Relaxed structures from a DFT study of one Xe atom in hydrogenated amorphous silicon nitride (SiN:H) with 20% H (modelled as Si44N62H26)

They can include metastable forms, forms that only their symmetry keeps from distorting, and reference structures, such as a clean host or a free molecule. Many lattices were held, and may come from another functional. Learned potentials proposed many of the starting structures, and made any amorphous part.

A cell of the film with one added Xe (26 H, 62 N, 44 Si and 1 Xe atoms), relaxed in r2SCAN+rVV10:
133
Lattice="11.0636 -0.2972 -0.3035 -0.2843 11.68 0.162 -0.305 0.1654 11.3436" pbc="T T T"
N 9.343 0.931 0.13
Si 2.923 8.096 0.348
N 4.602 8.726 0.357
N 6.309 4.747 0.56
N 1.028 0.402 0.676
N 1.397 5.239 0.698
N 6.466 0.119 0.778
Si 4.863 1.002 0.884
N 10.382 3.438 0.947
Si 0.957 3.626 0.96
Si 1.733 10.703 0.982
Si 6.763 3.103 1.095
H 9.93 4.331 1.093
H 5.563 5.144 1.139
Si 10.515 8.126 1.191
Si 9.586 2.042 1.436
H 9.161 8.663 1.384
N 3.334 11.518 1.442
H 7.073 9.114 1.634
H 8.987 10.575 1.799
N 5.498 2.284 2.022
N 2.358 7.458 1.951
N 0.561 9.683 1.966
N 1.941 2.718 2.087
N 8.17 2.751 2.097
Si 1.156 6.186 2.127
N 10.645 6.643 2.057
Si 4.941 8.765 2.086
Si 1.196 1.163 2.266
H 7.747 5.381 2.449
N 6.459 9.421 2.404
Si 6.799 11.116 2.441
N 10.695 1.231 2.546
N 8.462 11.125 2.478
H 4.972 7.356 2.561
Si 3.273 11.202 3.126
H 3.762 4.29 3.176
N 8.397 5.22 3.224
H 7.849 8.208 3.215
N 3.714 9.501 3.163
Si 2.412 3.718 3.406
Si 9.515 6.502 3.402
Si 9.826 0.104 3.456
N 1.276 5.053 3.48
Si 2.651 8.174 3.549
N 1.595 11.559 3.457
Si 0.606 10.143 3.61
Si 5.831 1.744 3.667
Si 8.473 3.553 3.674
N 8.704 7.964 3.725
N 6.751 0.257 3.75
N 4.279 0.758 3.816
N 10.299 10.351 4.122
H 3.279 7.152 4.409
N 1.247 8.762 4.416
N 7.211 2.806 4.56
N 10.029 3.465 4.555
N 10.551 6.232 4.737
N 2.371 2.755 4.842
Si 9.146 9.226 4.779
N 9.222 0.788 4.913
Si 0.224 5.01 4.902
Si 3.571 1.535 5.103
Si 7.684 -0.008 5.203
H 6.91 9.418 5.217
N 5.022 2.479 5.348
H 4.858 3.486 5.257
N 7.739 9.99 5.385
Si 0.309 7.915 5.636
Si 9.978 2.149 5.715
N 10.129 8.597 6.029
Si 6.615 2.355 6.136
Xe 6.375 6.48 6.13
N 1.257 4.843 6.285
Si 1.836 3.25 6.416
H -0.093 11.541 6.435
N 3.289 0.63 6.52
N 6.858 0.63 6.619
H 2.563 11.393 6.666
N 0.469 2.286 6.84
H 9.024 2.452 6.815
H 1.824 9.989 6.819
N 1.376 7.508 6.868
H 6.803 3.297 7.242
N 3.264 3.18 7.442
N -0.247 11.426 7.436
Si 1.556 5.977 7.54
Si 10.157 9.565 7.455
H 7.863 9.171 7.615
Si 1.7 8.897 7.796
Si 3.525 1.504 7.957
N 3.258 5.981 8.019
Si 0.549 1.141 8.15
N 8.608 9.519 8.211
H 4.733 9.731 8.207
Si 6.319 0.06 8.299
N 5.16 1.384 8.616
Si 3.688 4.427 8.563
N 3.172 8.717 8.614
H 9.511 1.058 8.715
N 0.314 9.181 8.764
N 5.429 10.097 8.861
N 2.123 1.33 8.993
N 0.672 5.754 9.027
N 10.465 1.107 9.086
H -0.231 6.222 9.062
N 5.27 4.25 9.227
Si 3.647 7.17 9.204
H 3.15 9.431 9.355
N 7.598 0.029 9.5
Si 8.223 10.156 9.747
N 5.289 7.149 9.768
Si 5.333 2.616 9.876
N 2.668 4.208 9.911
H 7.445 5.656 9.852
H 0.14 2.957 10.187
Si 6.017 5.536 10.206
Si 2.376 2.537 10.29
Si 5.535 8.88 10.293
Si 1.699 5.543 10.436
Si 0.039 9.418 10.398
N 9.836 10.357 10.424
N 2.633 6.97 10.584
Si 10.409 0.362 10.671
H 10.578 6.839 10.712
N 7.183 9.133 10.722
N 3.974 2.125 10.904
N 6.724 2.507 10.853
N 0.832 2.869 10.938
N 10.373 7.814 10.891
Si 7.395 0.904 10.994
H 7.682 8.314 11.074
N 1.65 9.678 11.11

A cell of the film with one added Xe (26 H, 62 N, 44 Si and 1 Xe atoms), relaxed in r2SCAN+rVV10:
133
Lattice="11.0636 -0.2972 -0.3035 -0.2843 11.68 0.162 -0.305 0.1654 11.3436" pbc="T T T"
N 9.322 0.915 0.164
N 5.972 4.485 0.439
Si 2.917 8.097 0.382
N 4.59 8.754 0.377
H 9.879 4.16 0.593
N 1.004 0.413 0.726
N 1.37 5.243 0.74
N 6.45 0.123 0.797
Si 4.842 0.988 0.913
Si 0.962 3.62 1.007
H 5.211 4.853 1.011
Si 1.736 10.721 1.007
Si 6.696 3.035 1.115
N 10.393 3.417 1.054
Xe 7.325 6.822 1.261
Si 10.554 8.18 1.278
Si 9.557 2.019 1.478
H 9.257 8.815 1.523
N 3.303 11.532 1.491
H 7.04 9.196 1.775
H 8.945 10.623 1.832
N 2.349 7.456 1.987
N 0.635 9.706 2.024
N 5.459 2.238 2.073
N 1.922 2.721 2.146
N 8.133 2.74 2.123
N 10.662 6.696 2.143
Si 4.888 8.837 2.121
Si 1.141 6.188 2.18
Si 1.17 1.171 2.323
H 8.447 5.004 2.267
N 6.386 9.503 2.504
Si 6.767 11.173 2.491
N 8.429 11.164 2.523
N 10.667 1.235 2.597
H 4.873 7.443 2.619
H 3.743 4.287 3.229
N 3.661 9.54 3.204
Si 3.235 11.231 3.181
N 8.587 5.11 3.263
H 7.827 8.151 3.375
Si 9.806 0.099 3.508
Si 2.39 3.722 3.464
N 1.258 5.055 3.536
Si 9.556 6.493 3.496
N 1.569 11.601 3.542
Si 2.64 8.186 3.583
Si 5.801 1.747 3.726
Si 0.615 10.161 3.669
N 6.736 0.283 3.811
Si 8.51 3.478 3.756
N 4.262 0.763 3.876
N 8.678 7.907 3.88
N 10.268 10.329 4.132
H 3.28 7.173 4.445
N 1.245 8.772 4.47
N 7.204 2.802 4.614
N 10.051 3.402 4.659
N 10.575 6.228 4.831
N 2.347 2.752 4.892
Si 9.142 9.22 4.851
N 9.219 0.762 4.982
Si 0.21 4.99 4.965
Si 7.667 -0.014 5.25
Si 3.55 1.54 5.157
H 6.893 9.422 5.178
H 4.841 3.496 5.303
N 5.006 2.49 5.392
N 7.714 9.98 5.419
Si 0.327 7.922 5.695
Si 9.984 2.103 5.811
N 10.157 8.62 6.081
Si 6.602 2.358 6.183
N 1.252 4.834 6.339
Si 1.816 3.243 6.466
H -0.022 11.557 6.512
N 3.272 0.624 6.566
N 6.834 0.632 6.648
H 2.582 11.372 6.704
N 0.472 2.274 6.919
H 9.024 2.386 6.911
N 1.387 7.51 6.923
H 1.812 9.988 6.883
H 6.807 3.3 7.281
N 3.236 3.165 7.477
Si 10.18 9.579 7.497
N -0.2 11.429 7.508
Si 1.552 5.972 7.581
H 7.875 9.26 7.569
Si 1.693 8.894 7.856
Si 3.513 1.497 8
N 3.256 5.98 8.037
Si 0.568 1.145 8.226
N 8.613 9.586 8.186
H 4.65 9.804 8.233
Si 6.295 0.081 8.308
N 5.145 1.389 8.638
Si 3.683 4.421 8.565
N 3.158 8.725 8.679
H 9.523 1.172 8.786
N 0.297 9.154 8.819
N 5.385 10.131 8.862
N 2.131 1.329 9.058
N 5.282 4.211 9.136
N 0.677 5.739 9.073
H -0.227 6.205 9.114
N 10.477 1.136 9.156
Si 3.634 7.166 9.231
H 3.106 9.414 9.444
N 7.596 0.086 9.479
Si 8.222 10.237 9.701
N 5.279 7.139 9.761
Si 5.333 2.619 9.896
N 2.722 4.231 9.961
H 7.383 5.554 9.973
Si 5.926 5.469 10.186
Si 2.403 2.558 10.33
H 0.134 2.818 10.26
Si 5.525 8.909 10.27
Si 0.02 9.423 10.445
N 9.825 10.372 10.428
Si 1.702 5.531 10.482
N 2.63 6.966 10.624
N 7.179 9.228 10.635
Si 10.392 0.351 10.722
H 10.587 6.873 10.821
N 3.984 2.109 10.93
N 6.734 2.487 10.862
H 7.736 8.425 10.909
Si 7.381 0.894 11.003
N 0.877 2.915 10.965
N 10.338 7.844 10.973
N 1.636 9.686 11.138
